Relaxed crystal structures

RbZnAs (P63/mmc), relaxed in r2SCAN:
{"group": "P6_3/mmc", "cell": {"a": 4.233, "c": 10.961}, "sites": [["Rb", "2a", 0, 0, 0], ["Zn", "2d", "1/3", "2/3", 0.75], ["As", "2c", "1/3", "2/3", 0.25]]}

RbHgAs (P63/mmc), relaxed in r2SCAN:
{"group": "P6_3/mmc", "cell": {"a": 4.585, "c": 10.654}, "sites": [["Rb", "2a", 0, 0, 0], ["Hg", "2d", "1/3", "2/3", 0.75], ["As", "2c", "1/3", "2/3", 0.25]]}

RbCdAs (P63/mmc), relaxed in r2SCAN:
{"group": "P6_3/mmc", "cell": {"a": 4.559, "c": 10.769}, "sites": [["Rb", "2a", 0, 0, 0], ["Cd", "2d", "1/3", "2/3", 0.75], ["As", "2c", "1/3", "2/3", 0.25]]}

RbAg2As (I41/amd), relaxed in r2SCAN:
{"group": "I4_1/amd", "origin": 2, "cell": {"a": 5.707, "c": 16.229}, "sites": [["Rb", "4b", 0, 0.25, 0.375], ["Ag", "8c", 0, 0, 0], ["As", "4a", 0, 0.75, 0.125]]}

RbAg2As (P4/nmm), relaxed in r2SCAN:
{"group": "P4/nmm", "origin": 2, "cell": {"a": 5.984, "c": 6.536}, "sites": [["Rb", "2b", 0.75, 0.25, 0.5], ["Ag", "4d", 0, 0, 0], ["As", "2c", 0.25, 0.25, 0.2195]]}

RbCdAs (P-6m2), relaxed in r2SCAN:
{"group": "P-6m2", "cell": {"a": 4.547, "c": 5.46}, "sites": [["Rb", "1a", 0, 0, 0], ["Cd", "1d", "1/3", "2/3", 0.5], ["As", "1f", "2/3", "1/3", 0.5]]}

RbCaAs (P-6m2), relaxed in r2SCAN:
{"group": "P-6m2", "cell": {"a": 4.924, "c": 5.551}, "sites": [["Rb", "1a", 0, 0, 0], ["Ca", "1d", "1/3", "2/3", 0.5], ["As", "1f", "2/3", "1/3", 0.5]]}

RbMgAs (P-6m2), relaxed in r2SCAN:
{"group": "P-6m2", "cell": {"a": 4.479, "c": 5.565}, "sites": [["Rb", "1a", 0, 0, 0], ["Mg", "1d", "1/3", "2/3", 0.5], ["As", "1f", "2/3", "1/3", 0.5]]}
